Relaxed structures from a DFT study of CF3COOH adsorbed on Ir(111), with a quarter layer of O in fcc hollows (2×2)

They can include metastable forms and reference structures, such as a clean host or a free molecule. Learned potentials proposed many of the starting structures, and made any amorphous part.

A slab (C2F3HIr64O6), relaxed in r2SCAN+rVV10 with the first 32 atoms held:
76
Lattice="10.8437 0 0 -5.4218 9.3909 0 0 0 29" pbc="T T F"
Ir 0 1.565 5
Ir 2.711 1.565 5
Ir 5.422 1.565 5
Ir 8.133 1.565 5
Ir -1.355 3.913 5
Ir 1.355 3.913 5
Ir 4.066 3.913 5
Ir 6.777 3.913 5
Ir -2.711 6.261 5
Ir 0 6.261 5
Ir 2.711 6.261 5
Ir 5.422 6.261 5
Ir -4.066 8.608 5
Ir -1.355 8.608 5
Ir 1.355 8.608 5
Ir 4.066 8.608 5
Ir 1.355 0.783 7.213
Ir 4.066 0.783 7.213
Ir 6.777 0.783 7.213
Ir 9.488 0.783 7.213
Ir 0 3.13 7.213
Ir 2.711 3.13 7.213
Ir 5.422 3.13 7.213
Ir 8.133 3.13 7.213
Ir -1.355 5.478 7.213
Ir 1.355 5.478 7.213
Ir 4.066 5.478 7.213
Ir 6.777 5.478 7.213
Ir -2.711 7.826 7.213
Ir 0 7.826 7.213
Ir 2.711 7.826 7.213
Ir 5.422 7.826 7.213
Ir 0.009 0.005 9.37
Ir 2.712 0 9.377
Ir 4.07 2.349 9.386
Ir 6.779 2.345 9.401
Ir -1.353 2.361 9.408
Ir 1.357 2.353 9.425
Ir -2.692 4.687 9.405
Ir -0.005 4.693 9.423
Ir 2.699 4.679 9.406
Ir 5.424 4.689 9.38
Ir -4.058 7.039 9.371
Ir -1.355 7.043 9.424
Ir 1.344 7.043 9.407
Ir 4.078 7.045 9.397
Ir 0.005 9.387 9.383
Ir 2.713 9.389 9.378
Ir 2.75 6.282 11.54
Ir 0.045 1.531 11.603
Ir 2.683 1.567 11.625
Ir 5.468 1.591 11.638
Ir 8.068 1.585 11.636
Ir 6.762 3.849 11.631
Ir -1.347 3.906 11.597
Ir 1.374 3.895 11.598
Ir 4.044 3.93 11.561
Ir -2.703 6.306 11.605
Ir 0.009 6.289 11.596
Ir 5.386 6.288 11.629
Ir -4.064 8.602 11.561
Ir -1.364 8.579 11.623
Ir 1.366 8.583 11.557
Ir 4.08 8.562 11.631
O 4.085 0.791 12.877
O 9.47 0.787 12.861
O 6.775 5.458 12.86
O -1.15 3.991 13.604
O 1.15 3.998 13.611
O 0.035 6.057 13.699
C 0.002 4.463 14.06
H -0.786 6.435 14.054
C -0.009 4.492 15.61
F -1.046 5.232 16.046
F -0.144 3.257 16.087
F 1.11 5.021 16.096

A slab (C2F3HIr64O6), relaxed in r2SCAN+rVV10 with the first 32 atoms held:
76
Lattice="10.8437 0 0 -5.4218 9.3909 0 0 0 29" pbc="T T F"
Ir 0 1.565 5
Ir 2.711 1.565 5
Ir 5.422 1.565 5
Ir 8.133 1.565 5
Ir -1.355 3.913 5
Ir 1.355 3.913 5
Ir 4.066 3.913 5
Ir 6.777 3.913 5
Ir -2.711 6.261 5
Ir 0 6.261 5
Ir 2.711 6.261 5
Ir 5.422 6.261 5
Ir -4.066 8.608 5
Ir -1.355 8.608 5
Ir 1.355 8.608 5
Ir 4.066 8.608 5
Ir 1.355 0.783 7.213
Ir 4.066 0.783 7.213
Ir 6.777 0.783 7.213
Ir 9.488 0.783 7.213
Ir 0 3.13 7.213
Ir 2.711 3.13 7.213
Ir 5.422 3.13 7.213
Ir 8.133 3.13 7.213
Ir -1.355 5.478 7.213
Ir 1.355 5.478 7.213
Ir 4.066 5.478 7.213
Ir 6.777 5.478 7.213
Ir -2.711 7.826 7.213
Ir 0 7.826 7.213
Ir 2.711 7.826 7.213
Ir 5.422 7.826 7.213
Ir -1.35 2.349 9.381
Ir 1.36 2.344 9.395
Ir 4.071 2.35 9.379
Ir 6.782 2.351 9.408
Ir -2.703 4.692 9.374
Ir 0.001 4.692 9.382
Ir 2.718 4.691 9.38
Ir 5.421 4.691 9.378
Ir -1.355 7.042 9.399
Ir 1.359 7.044 9.383
Ir 4.073 7.041 9.398
Ir -4.063 7.053 9.404
Ir -5.411 9.386 9.395
Ir -2.714 9.386 9.401
Ir 0.007 9.386 9.377
Ir 2.712 9.386 9.382
Ir 0.056 1.614 11.624
Ir 2.655 1.611 11.622
Ir 5.476 1.592 11.636
Ir 8.077 1.596 11.638
Ir 6.778 3.847 11.62
Ir -1.357 3.912 11.558
Ir 1.357 3.851 11.632
Ir 4.073 3.911 11.56
Ir -2.64 6.28 11.607
Ir -0.051 6.291 11.635
Ir 2.762 6.289 11.631
Ir 5.352 6.282 11.606
Ir -1.336 8.545 11.627
Ir 4.049 8.538 11.629
Ir -4.063 8.592 11.626
Ir 1.357 8.608 11.559
O 4.056 0.781 12.835
O 9.498 0.777 12.83
O 1.357 5.478 12.84
O 6.777 5.496 12.873
O -4.069 8.828 13.756
H 6.771 6.33 14.111
C -4.072 8.166 14.791
O 6.769 6.895 14.967
F 1.344 0.856 15.921
C -4.073 8.938 16.13
F -2.986 8.614 16.836
F 5.688 8.607 16.839

A slab (C2F3HIr64O6), relaxed in r2SCAN+rVV10 with the first 32 atoms held:
76
Lattice="10.8437 0 0 -5.4218 9.3909 0 0 0 29" pbc="T T F"
Ir 0 1.565 5
Ir 2.711 1.565 5
Ir 5.422 1.565 5
Ir 8.133 1.565 5
Ir -1.355 3.913 5
Ir 1.355 3.913 5
Ir 4.066 3.913 5
Ir 6.777 3.913 5
Ir -2.711 6.261 5
Ir 0 6.261 5
Ir 2.711 6.261 5
Ir 5.422 6.261 5
Ir -4.066 8.608 5
Ir -1.355 8.608 5
Ir 1.355 8.608 5
Ir 4.066 8.608 5
Ir 1.355 0.783 7.213
Ir 4.066 0.783 7.213
Ir 6.777 0.783 7.213
Ir 9.488 0.783 7.213
Ir 0 3.13 7.213
Ir 2.711 3.13 7.213
Ir 5.422 3.13 7.213
Ir 8.133 3.13 7.213
Ir -1.355 5.478 7.213
Ir 1.355 5.478 7.213
Ir 4.066 5.478 7.213
Ir 6.777 5.478 7.213
Ir -2.711 7.826 7.213
Ir 0 7.826 7.213
Ir 2.711 7.826 7.213
Ir 5.422 7.826 7.213
Ir 1.355 2.342 9.408
Ir 4.071 2.349 9.382
Ir 6.782 2.343 9.398
Ir -1.352 2.351 9.378
Ir -2.703 4.691 9.379
Ir 0 4.69 9.379
Ir 2.719 4.691 9.377
Ir 5.423 4.692 9.383
Ir -4.062 7.044 9.382
Ir -1.35 7.042 9.395
Ir 1.358 7.048 9.401
Ir 4.068 7.044 9.399
Ir -5.414 9.386 9.375
Ir -2.71 9.386 9.381
Ir 0.01 9.384 9.395
Ir 2.704 9.383 9.404
Ir 0.058 1.597 11.621
Ir 2.656 1.598 11.638
Ir 5.474 1.615 11.629
Ir 8.079 1.615 11.606
Ir -1.35 3.909 11.561
Ir 1.359 3.853 11.636
Ir 4.068 3.912 11.559
Ir 6.779 3.854 11.632
Ir -2.656 6.291 11.632
Ir -0.068 6.286 11.622
Ir 2.776 6.276 11.627
Ir 5.37 6.29 11.635
Ir -1.37 8.536 11.624
Ir 4.085 8.538 11.607
Ir -4.066 8.61 11.558
Ir 1.371 8.614 11.626
O 4.076 0.777 12.831
O 1.352 5.488 12.835
O 6.778 5.477 12.84
O 9.472 0.774 12.874
O 1.163 8.504 13.756
H 8.744 0.367 14.111
C 1.727 8.85 14.79
O 8.25 0.094 14.966
F -0.049 7.768 15.924
C 1.032 8.508 16.128
F 6.094 0.252 16.738
F 1.871 7.843 16.925

A slab (C2F3HIr64O6), relaxed in r2SCAN+rVV10 with the first 32 atoms held:
76
Lattice="10.8437 0 0 -5.4218 9.3909 0 0 0 29" pbc="T T F"
Ir 0 1.565 5
Ir 2.711 1.565 5
Ir 5.422 1.565 5
Ir 8.133 1.565 5
Ir -1.355 3.913 5
Ir 1.355 3.913 5
Ir 4.066 3.913 5
Ir 6.777 3.913 5
Ir -2.711 6.261 5
Ir 0 6.261 5
Ir 2.711 6.261 5
Ir 5.422 6.261 5
Ir -4.066 8.608 5
Ir -1.355 8.608 5
Ir 1.355 8.608 5
Ir 4.066 8.608 5
Ir 1.355 0.783 7.213
Ir 4.066 0.783 7.213
Ir 6.777 0.783 7.213
Ir 9.488 0.783 7.213
Ir 0 3.13 7.213
Ir 2.711 3.13 7.213
Ir 5.422 3.13 7.213
Ir 8.133 3.13 7.213
Ir -1.355 5.478 7.213
Ir 1.355 5.478 7.213
Ir 4.066 5.478 7.213
Ir 6.777 5.478 7.213
Ir -2.711 7.826 7.213
Ir 0 7.826 7.213
Ir 2.711 7.826 7.213
Ir 5.422 7.826 7.213
Ir 1.357 2.347 9.396
Ir 4.07 2.348 9.382
Ir 6.783 2.348 9.398
Ir -1.352 2.353 9.402
Ir -2.697 4.687 9.398
Ir -0.003 4.689 9.402
Ir 2.718 4.691 9.376
Ir 5.423 4.69 9.379
Ir -4.061 7.045 9.379
Ir -1.353 7.038 9.398
Ir 1.36 7.046 9.381
Ir 4.076 7.038 9.407
Ir -5.414 9.387 9.376
Ir -2.71 9.388 9.382
Ir 0.008 9.386 9.38
Ir 2.711 9.386 9.381
Ir 0.067 1.586 11.623
Ir 2.656 1.597 11.635
Ir 5.472 1.592 11.632
Ir 8.066 1.585 11.628
Ir 1.37 3.844 11.623
Ir 6.758 3.838 11.608
Ir -1.366 3.919 11.625
Ir 4.07 3.914 11.559
Ir -2.655 6.314 11.609
Ir -0.051 6.309 11.628
Ir 2.766 6.291 11.636
Ir 5.365 6.293 11.62
Ir 4.068 8.546 11.636
Ir -4.066 8.604 11.559
Ir -1.353 8.552 11.632
Ir 1.358 8.607 11.561
O 4.067 0.782 12.842
O 9.488 0.791 12.833
O 1.348 5.474 12.832
O 6.795 5.468 12.87
O -1.173 3.8 13.759
H 7.503 5.036 14.113
C -1.76 4.107 14.793
O 7.981 4.739 14.969
F 0.088 3.159 15.931
C -1.122 3.663 16.129
F 8.949 2.726 16.692
F -1.031 4.698 16.965

A slab (C2F3HIr64O6), relaxed in r2SCAN+rVV10 with the first 32 atoms held:
76
Lattice="10.8437 0 0 -5.4218 9.3909 0 0 0 29" pbc="T T F"
Ir 0 1.565 5
Ir 2.711 1.565 5
Ir 5.422 1.565 5
Ir 8.133 1.565 5
Ir -1.355 3.913 5
Ir 1.355 3.913 5
Ir 4.066 3.913 5
Ir 6.777 3.913 5
Ir -2.711 6.261 5
Ir 0 6.261 5
Ir 2.711 6.261 5
Ir 5.422 6.261 5
Ir -4.066 8.608 5
Ir -1.355 8.608 5
Ir 1.355 8.608 5
Ir 4.066 8.608 5
Ir 1.355 0.783 7.213
Ir 4.066 0.783 7.213
Ir 6.777 0.783 7.213
Ir 9.488 0.783 7.213
Ir 0 3.13 7.213
Ir 2.711 3.13 7.213
Ir 5.422 3.13 7.213
Ir 8.133 3.13 7.213
Ir -1.355 5.478 7.213
Ir 1.355 5.478 7.213
Ir 4.066 5.478 7.213
Ir 6.777 5.478 7.213
Ir -2.711 7.826 7.213
Ir 0 7.826 7.213
Ir 2.711 7.826 7.213
Ir 5.422 7.826 7.213
Ir -1.351 2.349 9.383
Ir 1.359 2.349 9.402
Ir 4.071 2.349 9.384
Ir 6.781 2.345 9.396
Ir -2.703 4.691 9.38
Ir 0 4.691 9.382
Ir 2.719 4.69 9.379
Ir 5.423 4.691 9.384
Ir -4.063 7.045 9.384
Ir -1.351 7.041 9.393
Ir 1.359 7.044 9.381
Ir 4.069 7.041 9.398
Ir -5.414 9.387 9.38
Ir -2.711 9.388 9.384
Ir 0.008 9.386 9.382
Ir 2.713 9.387 9.383
Ir 0.058 1.6 11.636
Ir 2.645 1.604 11.639
Ir 5.484 1.601 11.633
Ir 8.068 1.601 11.635
Ir 1.355 3.85 11.632
Ir 6.777 3.842 11.635
Ir -1.353 3.913 11.561
Ir 4.067 3.912 11.561
Ir -2.651 6.295 11.63
Ir -0.061 6.291 11.616
Ir 2.77 6.292 11.621
Ir 5.357 6.298 11.636
Ir -1.357 8.538 11.628
Ir 4.066 8.539 11.634
Ir -4.065 8.607 11.561
Ir 1.358 8.604 11.562
O 4.065 0.78 12.821
O 9.486 0.782 12.826
O 6.778 5.481 12.821
O 1.355 5.49 12.86
H 1.283 6.64 14.295
O -0.935 7.37 14.692
O 1.321 7.499 14.771
F 6.247 0.793 14.936
C 0.085 7.928 14.987
C 0.125 9.309 15.681
F 4.323 0.393 15.853
F 0.723 9.211 16.875

A slab (C2F3HIr64O6), relaxed in r2SCAN+rVV10 with the first 32 atoms held:
76
Lattice="10.8437 0 0 -5.4218 9.3909 0 0 0 29" pbc="T T F"
Ir 0 1.565 5
Ir 2.711 1.565 5
Ir 5.422 1.565 5
Ir 8.133 1.565 5
Ir -1.355 3.913 5
Ir 1.355 3.913 5
Ir 4.066 3.913 5
Ir 6.777 3.913 5
Ir -2.711 6.261 5
Ir 0 6.261 5
Ir 2.711 6.261 5
Ir 5.422 6.261 5
Ir -4.066 8.608 5
Ir -1.355 8.608 5
Ir 1.355 8.608 5
Ir 4.066 8.608 5
Ir 1.355 0.783 7.213
Ir 4.066 0.783 7.213
Ir 6.777 0.783 7.213
Ir 9.488 0.783 7.213
Ir 0 3.13 7.213
Ir 2.711 3.13 7.213
Ir 5.422 3.13 7.213
Ir 8.133 3.13 7.213
Ir -1.355 5.478 7.213
Ir 1.355 5.478 7.213
Ir 4.066 5.478 7.213
Ir 6.777 5.478 7.213
Ir -2.711 7.826 7.213
Ir 0 7.826 7.213
Ir 2.711 7.826 7.213
Ir 5.422 7.826 7.213
Ir 2.728 -0.001 9.373
Ir 8.133 0 9.381
Ir 1.364 2.336 9.393
Ir 6.782 2.347 9.402
Ir -1.352 2.359 9.406
Ir 4.078 2.351 9.386
Ir -2.701 4.688 9.393
Ir -0.003 4.686 9.405
Ir 2.722 4.725 9.41
Ir 5.425 4.69 9.382
Ir -4.06 7.042 9.371
Ir -1.357 7.041 9.417
Ir 1.345 7.042 9.404
Ir 4.078 7.048 9.407
Ir -5.416 9.385 9.364
Ir 0.031 9.374 9.421
Ir 1.393 3.87 11.536
Ir 0.063 1.574 11.626
Ir 2.677 1.586 11.634
Ir 5.474 1.593 11.637
Ir 8.075 1.592 11.634
Ir -1.336 3.913 11.606
Ir 4.037 3.946 11.563
Ir 6.762 3.855 11.635
Ir -0.041 6.235 11.572
Ir -2.72 6.305 11.597
Ir 2.7 6.265 11.617
Ir 5.404 6.285 11.627
Ir -4.047 8.618 11.556
Ir -1.369 8.575 11.616
Ir 1.368 8.552 11.613
Ir 4.151 8.611 11.57
O 4.076 0.794 12.867
O 9.482 0.803 12.859
O 6.78 5.453 12.879
O 2.182 7.514 13.271
O -1.271 4.094 13.703
O -0.101 6.031 13.703
H 1.462 7.088 13.771
C -0.683 5.053 14.245
C -0.618 4.998 15.788
F 0.359 4.149 16.14
F -1.765 4.563 16.297
F -0.341 6.195 16.301

A slab (Ir64O4), relaxed in r2SCAN+rVV10 with the first 32 atoms held:
68
Lattice="10.8437 0 0 -5.4218 9.3909 0 0 0 25" pbc="T T F"
Ir 0 1.565 5
Ir 2.711 1.565 5
Ir 5.422 1.565 5
Ir 8.133 1.565 5
Ir -1.355 3.913 5
Ir 1.355 3.913 5
Ir 4.066 3.913 5
Ir 6.777 3.913 5
Ir -2.711 6.261 5
Ir 0 6.261 5
Ir 2.711 6.261 5
Ir 5.422 6.261 5
Ir -4.066 8.608 5
Ir -1.355 8.608 5
Ir 1.355 8.608 5
Ir 4.066 8.608 5
Ir 1.355 0.783 7.213
Ir 4.066 0.783 7.213
Ir 6.777 0.783 7.213
Ir 9.488 0.783 7.213
Ir 0 3.13 7.213
Ir 2.711 3.13 7.213
Ir 5.422 3.13 7.213
Ir 8.133 3.13 7.213
Ir -1.355 5.478 7.213
Ir 1.355 5.478 7.213
Ir 4.066 5.478 7.213
Ir 6.777 5.478 7.213
Ir -2.711 7.826 7.213
Ir 0 7.826 7.213
Ir 2.711 7.826 7.213
Ir 5.422 7.826 7.213
Ir 0.005 0.013 9.408
Ir 8.134 0.001 9.382
Ir 1.359 2.334 9.407
Ir 4.074 2.349 9.383
Ir 6.782 2.346 9.4
Ir -1.356 2.351 9.376
Ir -2.691 4.686 9.4
Ir -0.002 4.693 9.375
Ir 2.706 4.683 9.394
Ir 5.428 4.693 9.384
Ir -4.062 7.041 9.383
Ir -1.364 7.05 9.402
Ir 1.357 7.047 9.382
Ir 4.084 7.049 9.397
Ir -2.711 9.389 9.381
Ir 0.006 9.389 9.379
Ir -0.005 6.31 11.549
Ir 2.72 6.257 11.548
Ir 2.732 1.563 11.622
Ir 5.467 1.595 11.634
Ir 8.052 1.581 11.637
Ir 6.783 3.846 11.629
Ir -1.328 3.931 11.622
Ir 1.393 3.94 11.609
Ir 4.029 3.94 11.555
Ir -2.653 6.288 11.624
Ir 5.379 6.293 11.632
Ir 4.069 8.539 11.62
Ir -4.062 8.608 11.567
Ir -1.356 8.561 11.633
Ir 1.363 8.566 11.558
Ir 0.082 1.551 11.691
O 6.778 5.467 12.845
O 9.423 0.75 12.85
O 4.104 0.773 12.889
O 0.033 3.208 12.923

A slab (C2F3HIr64O6), relaxed in rev-vdW-DF2 with the first 32 atoms held:
76
Lattice="10.9141 0 0 -5.4571 9.4519 0 0 0 29.1885" pbc="T T F"
Ir 0 1.575 5.033
Ir 2.729 1.575 5.033
Ir 5.457 1.575 5.033
Ir 8.186 1.575 5.033
Ir -1.364 3.938 5.033
Ir 1.364 3.938 5.033
Ir 4.092 3.938 5.033
Ir 6.821 3.938 5.033
Ir -2.729 6.302 5.033
Ir 0 6.302 5.033
Ir 2.729 6.302 5.033
Ir 5.457 6.302 5.033
Ir -4.092 8.664 5.033
Ir -1.364 8.664 5.033
Ir 1.364 8.664 5.033
Ir 4.092 8.664 5.033
Ir 1.364 0.788 7.26
Ir 4.092 0.788 7.26
Ir 6.821 0.788 7.26
Ir 9.55 0.788 7.26
Ir 0 3.15 7.26
Ir 2.729 3.15 7.26
Ir 5.457 3.15 7.26
Ir 8.186 3.15 7.26
Ir -1.364 5.514 7.26
Ir 1.364 5.514 7.26
Ir 4.092 5.514 7.26
Ir 6.821 5.514 7.26
Ir -2.729 7.877 7.26
Ir 0 7.877 7.26
Ir 2.729 7.877 7.26
Ir 5.457 7.877 7.26
Ir 0.006 0.002 9.427
Ir 2.729 -0.001 9.433
Ir 4.095 2.366 9.445
Ir 5.458 4.719 9.442
Ir -4.085 7.082 9.437
Ir 0.004 9.449 9.44
Ir 2.73 9.448 9.437
Ir -1.36 2.373 9.457
Ir 1.363 2.363 9.482
Ir 6.824 2.362 9.466
Ir -2.709 4.717 9.468
Ir -0.007 4.742 9.505
Ir 2.712 4.712 9.471
Ir -1.366 7.09 9.49
Ir 1.345 7.083 9.473
Ir 4.104 7.091 9.463
Ir 4.069 3.957 11.635
Ir 2.77 6.318 11.619
Ir -4.091 8.658 11.633
Ir 1.381 8.656 11.624
Ir 0.042 1.533 11.662
Ir 2.709 1.575 11.69
Ir 5.501 1.601 11.709
Ir 8.13 1.598 11.708
Ir -1.349 3.932 11.678
Ir 1.379 3.917 11.681
Ir 6.807 3.881 11.704
Ir -2.727 6.337 11.681
Ir 0.017 6.348 11.689
Ir 5.426 6.327 11.704
Ir 4.107 8.624 11.699
Ir -1.381 8.657 11.674
O 4.112 0.799 12.972
O 9.535 0.796 12.954
O 6.818 5.491 12.957
O 0.121 6.461 13.674
O -1.152 3.908 13.751
O 1.135 3.88 13.768
H -0.498 7.144 14
C -0.01 3.956 14.296
C -0.036 4.013 15.846
F -0.281 2.77 16.321
F 1.133 4.436 16.34
F -1.011 4.832 16.274

A slab (C2F3HIr64O6), relaxed in vdW-DF2 with the first 32 atoms held:
76
Lattice="11.2731 0 0 -5.6365 9.7628 0 0 0 30.1484" pbc="T T F"
Ir 0 1.627 5.198
Ir 2.818 1.627 5.198
Ir 5.637 1.627 5.198
Ir 8.455 1.627 5.198
Ir -1.409 4.068 5.198
Ir 1.409 4.068 5.198
Ir 4.227 4.068 5.198
Ir 7.045 4.068 5.198
Ir -2.818 6.509 5.198
Ir 0 6.509 5.198
Ir 2.818 6.509 5.198
Ir 5.637 6.509 5.198
Ir -4.227 8.949 5.198
Ir -1.409 8.949 5.198
Ir 1.409 8.949 5.198
Ir 4.227 8.949 5.198
Ir 1.409 0.814 7.499
Ir 4.227 0.814 7.499
Ir 7.045 0.814 7.499
Ir 9.864 0.814 7.499
Ir 0 3.254 7.499
Ir 2.818 3.254 7.499
Ir 5.637 3.254 7.499
Ir 8.455 3.254 7.499
Ir -1.409 5.695 7.499
Ir 1.409 5.695 7.499
Ir 4.227 5.695 7.499
Ir 7.045 5.695 7.499
Ir -2.818 8.136 7.499
Ir 0 8.136 7.499
Ir 2.818 8.136 7.499
Ir 5.637 8.136 7.499
Ir 0.009 0.002 9.726
Ir 4.228 2.443 9.745
Ir 5.638 4.876 9.743
Ir -4.212 7.311 9.74
Ir -2.816 9.758 9.732
Ir 0.005 9.761 9.738
Ir 2.82 9.762 9.734
Ir -1.407 2.449 9.763
Ir 1.405 2.437 9.785
Ir 7.046 2.442 9.774
Ir -2.795 4.869 9.778
Ir -0.012 4.896 9.807
Ir 2.795 4.861 9.775
Ir -1.403 7.318 9.8
Ir 1.384 7.314 9.776
Ir 4.24 7.328 9.766
Ir 4.193 4.09 12.008
Ir 2.856 6.525 11.994
Ir -4.23 8.936 12.006
Ir 1.434 8.946 11.991
Ir 0.09 1.589 12.052
Ir 2.751 1.65 12.095
Ir 5.702 1.671 12.121
Ir 8.34 1.676 12.116
Ir 1.422 4.041 12.062
Ir 7.021 3.957 12.115
Ir -1.39 4.057 12.053
Ir -2.763 6.582 12.087
Ir 0.009 6.593 12.083
Ir 5.537 6.564 12.116
Ir -1.44 8.908 12.079
Ir 4.236 8.857 12.106
O 4.236 0.829 13.313
O 9.836 0.828 13.27
O 7.041 5.677 13.254
O 0.056 6.617 14.119
O -1.162 3.997 14.196
O 1.134 3.994 14.224
H -0.029 7.523 14.465
C -0.02 4.035 14.749
C -0.043 4.045 16.31
F -0.091 2.745 16.754
F 1.069 4.629 16.823
F -1.134 4.698 16.787

A slab (C2F3HIr64O6), relaxed in rev-vdW-DF2 with the first 32 atoms held:
76
Lattice="10.9141 0 0 -5.4571 9.4519 0 0 0 29.1885" pbc="T T F"
Ir 0 1.575 5.033
Ir 2.729 1.575 5.033
Ir 5.457 1.575 5.033
Ir 8.186 1.575 5.033
Ir -1.364 3.938 5.033
Ir 1.364 3.938 5.033
Ir 4.092 3.938 5.033
Ir 6.821 3.938 5.033
Ir -2.729 6.302 5.033
Ir 0 6.302 5.033
Ir 2.729 6.302 5.033
Ir 5.457 6.302 5.033
Ir -4.092 8.664 5.033
Ir -1.364 8.664 5.033
Ir 1.364 8.664 5.033
Ir 4.092 8.664 5.033
Ir 1.364 0.788 7.26
Ir 4.092 0.788 7.26
Ir 6.821 0.788 7.26
Ir 9.55 0.788 7.26
Ir 0 3.15 7.26
Ir 2.729 3.15 7.26
Ir 5.457 3.15 7.26
Ir 8.186 3.15 7.26
Ir -1.364 5.514 7.26
Ir 1.364 5.514 7.26
Ir 4.092 5.514 7.26
Ir 6.821 5.514 7.26
Ir -2.729 7.877 7.26
Ir 0 7.877 7.26
Ir 2.729 7.877 7.26
Ir 5.457 7.877 7.26
Ir 2.745 0 9.434
Ir 8.184 0 9.444
Ir 4.104 2.366 9.447
Ir 5.46 4.722 9.443
Ir -4.088 7.088 9.434
Ir -5.452 9.449 9.426
Ir -1.362 2.376 9.467
Ir 1.373 2.35 9.456
Ir 6.825 2.363 9.468
Ir -2.72 4.719 9.454
Ir -0.004 4.717 9.466
Ir 2.737 4.756 9.47
Ir -1.368 7.088 9.48
Ir 1.353 7.087 9.464
Ir 4.103 7.095 9.473
Ir 0.03 9.436 9.482
Ir 1.402 3.897 11.61
Ir 4.063 3.97 11.637
Ir -0.045 6.276 11.646
Ir -4.076 8.674 11.63
Ir 4.175 8.669 11.643
Ir 0.06 1.584 11.698
Ir 2.696 1.595 11.707
Ir 5.505 1.602 11.709
Ir 8.131 1.6 11.706
Ir -1.345 3.938 11.681
Ir 6.804 3.882 11.707
Ir -2.742 6.345 11.669
Ir 2.716 6.302 11.691
Ir 5.44 6.324 11.699
Ir -1.38 8.635 11.688
Ir 1.374 8.61 11.687
O 9.543 0.809 12.948
O 4.102 0.8 12.957
O 6.823 5.488 12.966
O 2.187 7.557 13.358
O -1.277 4.117 13.792
O -0.099 6.066 13.793
H 1.455 7.124 13.859
C -0.685 5.082 14.34
C -0.623 5.028 15.89
F 0.363 4.174 16.25
F -1.781 4.588 16.402
F -0.348 6.236 16.409

A slab (C2F3HIr64O6), relaxed in vdW-DF2 with the first 32 atoms held:
76
Lattice="11.2731 0 0 -5.6365 9.7628 0 0 0 30.1484" pbc="T T F"
Ir 0 1.627 5.198
Ir 2.818 1.627 5.198
Ir 5.637 1.627 5.198
Ir 8.455 1.627 5.198
Ir -1.409 4.068 5.198
Ir 1.409 4.068 5.198
Ir 4.227 4.068 5.198
Ir 7.045 4.068 5.198
Ir -2.818 6.509 5.198
Ir 0 6.509 5.198
Ir 2.818 6.509 5.198
Ir 5.637 6.509 5.198
Ir -4.227 8.949 5.198
Ir -1.409 8.949 5.198
Ir 1.409 8.949 5.198
Ir 4.227 8.949 5.198
Ir 1.409 0.814 7.499
Ir 4.227 0.814 7.499
Ir 7.045 0.814 7.499
Ir 9.864 0.814 7.499
Ir 0 3.254 7.499
Ir 2.818 3.254 7.499
Ir 5.637 3.254 7.499
Ir 8.455 3.254 7.499
Ir -1.409 5.695 7.499
Ir 1.409 5.695 7.499
Ir 4.227 5.695 7.499
Ir 7.045 5.695 7.499
Ir -2.818 8.136 7.499
Ir 0 8.136 7.499
Ir 2.818 8.136 7.499
Ir 5.637 8.136 7.499
Ir 2.839 0 9.734
Ir 8.454 0.004 9.75
Ir 4.239 2.443 9.747
Ir 5.641 4.879 9.743
Ir -4.22 7.321 9.732
Ir -5.633 9.756 9.726
Ir 1.416 2.424 9.758
Ir 7.047 2.442 9.776
Ir -1.411 2.455 9.777
Ir -2.81 4.873 9.755
Ir -0.007 4.871 9.764
Ir 2.832 4.924 9.776
Ir -1.414 7.321 9.783
Ir 1.392 7.324 9.765
Ir 4.24 7.333 9.773
Ir 0.038 9.745 9.794
Ir 1.453 4.026 11.981
Ir 4.19 4.111 12.01
Ir -0.065 6.477 12.021
Ir 4.334 8.913 12.035
Ir -4.204 8.965 12.004
Ir 0.109 1.665 12.106
Ir 2.744 1.68 12.113
Ir 5.712 1.678 12.118
Ir 8.344 1.682 12.117
Ir 7.021 3.972 12.119
Ir -1.384 4.064 12.056
Ir 2.801 6.505 12.077
Ir -2.806 6.584 12.065
Ir 5.569 6.563 12.107
Ir -1.431 8.865 12.089
Ir 1.409 8.886 12.065
O 4.233 0.82 13.28
O 9.843 0.846 13.261
O 7.038 5.669 13.295
O 2.25 7.814 13.789
O -1.299 4.272 14.247
O -0.096 6.22 14.256
H 1.538 7.391 14.312
C -0.686 5.231 14.797
C -0.591 5.154 16.355
F 0.475 4.353 16.685
F -1.713 4.622 16.899
F -0.383 6.382 16.904
